Relaxed surfaces of InOF2 (C2/m)

Miller indices refer to the conventional cell with roughly a = 15.1 Å, b = 3.4 Å, c = 4.1 Å, beta = 92.5°. A slab's termination, or an adsorbate's site, needn't be the most stable one. Unless it was free, the lattice is the bulk crystal's, which may come from another functional.

A (100) slab (8 F, 4 In and 4 O atoms), relaxed in r2SCAN+rVV10:
16
Lattice="3.3088 0 0 0 4.1483 0 0 0 28.3179" pbc="T T F"
F 0 2.535 7.172
F 1.654 0.497 8.42
In 1.654 2.573 8.459
O 0 2.511 9.87
O 0 3.68 10.755
F 1.654 1.544 12.112
In 1.654 3.613 12.161
F 0 3.71 13.456
F 1.654 1.959 14.862
In 0 2.056 16.157
F 0 4.126 16.206
O 1.654 1.989 17.563
O 1.654 3.158 18.448
F 0 1.024 19.898
In 0 3.096 19.859
F 1.654 3.134 21.146

A (100) slab (12 F, 6 In and 6 O atoms), relaxed in r2SCAN+rVV10 with the first 10 atoms held:
24
Lattice="3.3088 0 0 0 4.1483 0 0 0 36.0057" pbc="T T F"
F 0 3.718 13.46
F 1.654 1.951 14.858
In 0 2.044 16.155
F 0 4.115 16.207
O 1.654 1.985 17.559
O 1.654 3.158 18.446
F 0 1.029 19.799
In 0 3.099 19.851
F 1.654 3.192 21.148
F 0 1.426 22.546
F 0 2.541 7.176
F 1.654 0.501 8.424
In 1.654 2.576 8.462
O 0 2.512 9.873
O 0 3.681 10.759
F 1.654 1.55 12.114
In 1.654 3.62 12.165
In 1.654 1.524 23.841
F 1.654 3.593 23.892
O 0 1.462 25.247
O 0 2.631 26.133
In 1.654 2.567 27.543
F 1.654 0.494 27.581
F 0 2.602 28.83
